Relaxed surfaces of Fe3Sn4 (C2/m)

Miller indices refer to the conventional cell with roughly a = 12.4 Å, b = 4.2 Å, c = 5.3 Å, beta = 108.8°. A slab's termination, or an adsorbate's site, needn't be the most stable one. Unless it was free, the lattice is the bulk crystal's, which may come from another functional.

A (20-1) slab with H added as an adsorbate (Fe12HSn16, net moment 0.7 μB), relaxed in RPBE with the first 14 atoms held:
29
Lattice="2.1276 6.8685 0 -8.5104 0 0 0 0 23.4309" pbc="T T F"
Sn -4.255 4.716 6.149
Sn 0 4.716 6.149
Sn -6.383 1.511 7.231
Sn -2.128 1.511 7.231
Fe -6.383 4.156 7.901
Fe -2.128 4.156 7.901
Fe -6.383 6.849 7.949
Fe -2.128 6.849 7.949
Fe -4.255 2.752 8.362
Fe 0 2.752 8.362
Sn -4.255 5.533 9.014
Sn 0 5.533 9.014
Sn -6.383 3.222 10.444
Sn -2.128 3.222 10.444
Sn -4.255 0.978 10.445
Sn 0.001 0.975 10.506
Sn -4.235 5.543 11.941
Sn -0.016 5.544 11.947
Fe -6.391 1.452 12.555
Fe -2.116 1.456 12.552
Fe -4.255 0.069 12.916
Fe -6.382 4.212 12.93
Fe -2.124 4.2 12.973
Fe -6.38 6.858 13.067
Sn -4.258 2.697 13.668
Sn 0.006 2.688 13.673
H -6.381 5.503 14.093
Sn -4.046 6.664 14.843
Sn -0.206 6.668 14.844

A (20-1) slab with Cl added as an adsorbate (ClFe12Sn16, net moment 0.3 μB), relaxed in RPBE with the first 14 atoms held:
29
Lattice="2.1276 6.8685 0 -8.5104 0 0 0 0 23.4309" pbc="T T F"
Sn -4.255 4.716 6.149
Sn 0 4.716 6.149
Sn -6.383 1.511 7.231
Sn -2.128 1.511 7.231
Fe -6.383 4.156 7.901
Fe -2.128 4.156 7.901
Fe -6.383 6.849 7.949
Fe -2.128 6.849 7.949
Fe -4.255 2.752 8.362
Fe 0 2.752 8.362
Sn -4.255 5.533 9.014
Sn 0 5.533 9.014
Sn -6.383 3.222 10.444
Sn -2.128 3.222 10.444
Sn -4.255 0.983 10.486
Sn 0 0.983 10.471
Sn -4.247 5.558 11.909
Sn -0.005 5.552 11.929
Fe -6.391 1.473 12.587
Fe -2.117 1.477 12.571
Fe -4.256 0.065 13.042
Fe 0.003 0.054 12.982
Fe -6.387 4.228 13
Fe -2.119 4.224 12.993
Sn -4.249 2.695 13.704
Sn -0.002 2.637 13.879
Sn -4.298 6.368 14.787
Sn 0.047 6.446 14.786
Cl -0.03 2.606 16.361

A (20-1) slab with CO2H added as an adsorbate (CFe12HO2Sn16, net moment 0.4 μB), relaxed in RPBE with the first 16 atoms held:
32
Lattice="2.1276 6.8685 0 -8.5104 0 0 0 0 23.4309" pbc="T T F"
Sn -4.255 4.716 6.149
Sn 0 4.716 6.149
Sn -6.383 1.511 7.231
Sn -2.128 1.511 7.231
Fe -6.383 4.156 7.901
Fe -2.128 4.156 7.901
Fe -6.383 6.849 7.949
Fe -2.128 6.849 7.949
Fe -4.255 2.752 8.362
Fe 0 2.752 8.362
Sn -4.255 5.533 9.014
Sn 0 5.533 9.014
Sn -6.383 3.222 10.444
Sn -2.128 3.222 10.444
Sn -4.255 0.979 10.483
Sn 0 0.979 10.483
Sn -4.258 5.542 11.93
Sn 0.004 5.547 11.908
Fe -6.364 1.473 12.571
Fe -2.141 1.472 12.593
Fe -4.253 0.048 12.997
Fe -0.004 0.06 13.029
Fe -6.371 4.204 12.99
Fe -2.138 4.213 13.011
Sn 0.011 2.687 13.697
Sn -4.257 2.628 13.928
Sn -0.022 6.333 14.775
Sn -4.206 6.488 14.787
C -4.529 2.469 16.206
O -5.391 1.777 16.734
O -3.661 3.219 16.952
H -3.893 3.072 17.897

A (20-1) slab with CO2H added as an adsorbate (CFe12HO2Sn16, net moment 0.8 μB), relaxed in RPBE with the first 16 atoms held:
32
Lattice="2.1276 6.8685 0 -8.5104 0 0 0 0 23.4309" pbc="T T F"
Sn -4.255 4.716 6.149
Sn 0 4.716 6.149
Sn -6.383 1.511 7.231
Sn -2.128 1.511 7.231
Fe -6.383 4.156 7.901
Fe -2.128 4.156 7.901
Fe -6.383 6.849 7.949
Fe -2.128 6.849 7.949
Fe -4.255 2.752 8.362
Fe 0 2.752 8.362
Sn -4.255 5.533 9.014
Sn 0 5.533 9.014
Sn -6.383 3.222 10.444
Sn -2.128 3.222 10.444
Sn -4.255 0.979 10.483
Sn 0 0.979 10.483
Sn -4.284 5.497 11.947
Sn 0.051 5.505 11.992
Fe -6.398 1.431 12.484
Fe -2.133 1.427 12.507
Fe -2.134 4.222 12.934
Fe -8.49 0.041 13.043
Fe -4.254 0.032 12.972
Fe -6.353 4.21 13.286
Sn -4.23 2.651 13.591
Sn -0.031 2.652 13.583
Sn -4.19 6.588 14.76
Sn -0.072 6.628 14.801
C -6.705 3.875 15.236
O 0.817 3.191 15.673
O -5.857 4.302 16.223
H -6.245 3.996 17.074
